Relaxed structures: I4/mmm CsAuCl3(112) on R3m GeTe(11-20)

1 cell of CsAuCl3(112) on 3 of GeTe(11-20), with [11-1] along [1-102]; the film is strained by +2.0% and −1.6% in the plane and −0.1% along its normal. The learned potential PET-MAD placed the film on the substrate, for up to three pairs of terminations. DFT then relaxed up to 6 Å on each side of the interface, with the rest of the substrate held and the rest of the film rigid, and the same atoms of each slab alone.

The interface (12 Au, 36 Cl, 12 Cs, 33 Ge and 33 Te atoms), relaxed in r2SCAN+rVV10:
126
Lattice="4.6005 6.0019 0 -8.358 6.0019 0 0 0 60.48" pbc="T T F"
Te -0.215 2.761 7.863
Te -4.253 8.762 7.863
Te 0.066 8.762 7.863
Ge -4.338 6.07 8.132
Ge -0.019 6.07 8.132
Ge 4.301 6.07 8.132
Ge -2.24 2.937 9.743
Ge 2.08 2.937 9.743
Ge -1.959 8.939 9.743
Te -6.555 5.783 9.936
Te -2.236 5.783 9.936
Te 2.084 5.783 9.936
Te -0.178 2.795 12.129
Te -4.216 8.796 12.129
Te 0.103 8.796 12.129
Ge -0.087 0.078 12.208
Ge -4.125 6.08 12.208
Ge 0.194 6.08 12.208
Ge -2.038 2.988 14.193
Ge 2.281 2.988 14.193
Te -6.506 5.795 14.193
Te -2.186 5.795 14.193
Te 2.133 5.795 14.193
Ge -1.757 8.99 14.193
Te -0.167 2.794 16.281
Ge -4.057 5.989 16.281
Ge 0.262 5.989 16.281
Ge 4.582 5.989 16.281
Te -4.206 8.796 16.281
Te 0.114 8.796 16.281
Ge -2.038 2.988 18.369
Ge 2.281 2.988 18.369
Te -6.506 5.795 18.369
Te -2.186 5.795 18.369
Te 2.133 5.795 18.369
Ge -1.757 8.99 18.369
Te -0.167 2.794 20.458
Ge -4.057 5.989 20.458
Ge 0.262 5.989 20.458
Ge 4.582 5.989 20.458
Te -4.206 8.796 20.458
Te 0.114 8.796 20.458
Ge -2.038 2.988 22.546
Ge 2.281 2.988 22.546
Te -6.506 5.795 22.546
Te -2.186 5.795 22.546
Te 2.133 5.795 22.546
Ge -1.757 8.99 22.546
Te -0.17 2.833 24.575
Ge -4.088 6.095 24.643
Te 0.135 8.826 24.618
Te -4.177 8.854 24.571
Ge 0.27 6.031 24.667
Ge 4.475 6.048 24.668
Te -6.448 5.877 26.638
Te -2.224 5.934 26.723
Te 2.091 5.919 26.706
Ge -1.647 9.008 26.846
Ge -2.159 3.079 26.922
Ge 2.071 3.116 26.952
Ge -0.071 0.206 28.642
Ge -4.223 6.202 28.611
Te -0.118 3.001 28.724
Te 0.239 9.014 28.839
Te -4.282 8.98 28.882
Ge 0.421 6.294 29.509
Cl -7.029 6.091 30.449
Cl -2.544 5.71 30.544
Cl 2.467 6.213 30.568
Au -5.123 8.984 31.287
Au -0.891 7.011 31.626
Cs -0.665 2.664 32.5
Cl -2.595 8.588 32.753
Cs -5.026 5.28 32.858
Cl 0.75 7.817 33.101
Cl -5.929 8.99 33.52
Cl -3.541 11.75 34.392
Cl -1.909 5.367 34.463
Cs 1.509 5.519 35.972
Au -7.115 7.065 35.983
Cl -0.999 2.595 36.071
Au -2.929 4.014 36.08
Cs -2.815 8.554 36.09
Cl -4.877 5.433 36.176
Cl -6.121 8.35 37.631
Cl 0.674 8.69 37.715
Cl -3.747 11.433 38.08
Cl -1.557 5.781 38.165
Cs -0.764 2.624 39.769
Cl 1.725 5.513 39.753
Cs -4.943 5.62 39.755
Au -0.555 7.125 39.763
Cl -2.831 8.731 39.773
Au -4.732 10.122 39.761
Cl 0.45 8.469 41.36
Cl -5.715 8.809 41.445
Cl -1.777 5.55 41.809
Cl -7.946 5.9 41.895
Cl -0.861 2.848 43.503
Au -2.762 4.239 43.491
Cl -4.663 5.631 43.483
Cs 1.627 5.739 43.484
Au -6.943 7.244 43.493
Cs -2.551 8.745 43.499
Cl -5.939 8.587 45.09
Cl -3.745 2.925 45.174
Cl -3.565 11.67 45.539
Cl -1.376 6.018 45.624
Cs -0.582 2.861 47.228
Cl 1.907 5.75 47.212
Cs -4.762 5.857 47.214
Au -0.373 7.362 47.222
Cl -2.649 8.968 47.232
Au -4.55 10.359 47.221
Cl 0.62 8.697 48.82
Cl -5.545 9.029 48.868
Cl -1.621 5.735 49.487
Cl -7.809 6.11 49.604
Cs 1.777 5.9 50.816
Cs -2.435 8.916 50.852
Cl -4.562 5.794 51.02
Cl -0.721 3.003 51.097
Au -2.672 4.358 51.067
Au -6.731 7.519 51.097
Cl -3.789 2.909 52.527
Cl -5.63 8.93 52.55

The strained slab of I4/mmm CsAuCl3(112) alone (12 Au, 36 Cl and 12 Cs atoms), relaxed in r2SCAN+rVV10:
60
Lattice="4.6005 6.0019 0 -8.358 6.0019 0 0 0 35.84" pbc="T T F"
Cl -1.816 5.425 7.035
Cl -3.72 11.43 7.01
Cl 1.587 5.364 8.466
Au -0.729 6.852 8.473
Cl -2.888 8.551 8.531
Au -4.794 10.007 8.485
Cs -0.881 2.459 8.703
Cs -5.037 5.434 8.653
Cl 0.337 8.259 9.977
Cl -5.844 8.622 10.039
Cl -1.952 5.313 10.705
Cl -3.488 11.677 10.722
Au -2.941 3.986 12.347
Cl -4.864 5.388 12.327
Cs 1.465 5.502 12.261
Au -7.098 7.012 12.316
Cs -2.71 8.508 12.29
Cl -1.012 2.589 12.356
Cl -6.115 8.336 13.928
Cl 0.68 8.676 14.012
Cl -3.741 11.419 14.377
Cl -1.551 5.767 14.463
Cs -0.758 2.61 16.066
Cl 1.731 5.499 16.051
Cs -4.937 5.606 16.052
Au -0.549 7.111 16.061
Cl -2.825 8.717 16.07
Au -4.726 10.108 16.059
Cl 0.456 8.454 17.658
Cl -5.709 8.795 17.742
Cl -1.771 5.536 18.107
Cl -7.94 5.886 18.192
Cl -0.855 2.833 19.8
Au -2.756 4.224 19.788
Cl -4.657 5.617 19.78
Cs 1.633 5.725 19.782
Au -6.938 7.23 19.79
Cs -2.545 8.731 19.796
Cl -5.933 8.573 21.387
Cl -3.739 2.911 21.471
Cl -3.559 11.656 21.836
Cl -1.37 6.004 21.922
Cs -0.576 2.847 23.525
Cl 1.913 5.736 23.51
Cs -4.756 5.843 23.511
Au -0.367 7.348 23.52
Cl -2.643 8.954 23.529
Au -4.544 10.345 23.518
Cl 0.626 8.683 25.117
Cl -5.539 9.015 25.166
Cl -1.615 5.721 25.785
Cl -7.803 6.096 25.901
Cs 1.783 5.886 27.113
Cs -2.429 8.902 27.149
Cl -4.556 5.78 27.317
Cl -0.715 2.989 27.394
Au -2.666 4.344 27.364
Au -6.725 7.505 27.394
Cl -3.783 2.895 28.824
Cl -5.624 8.916 28.847
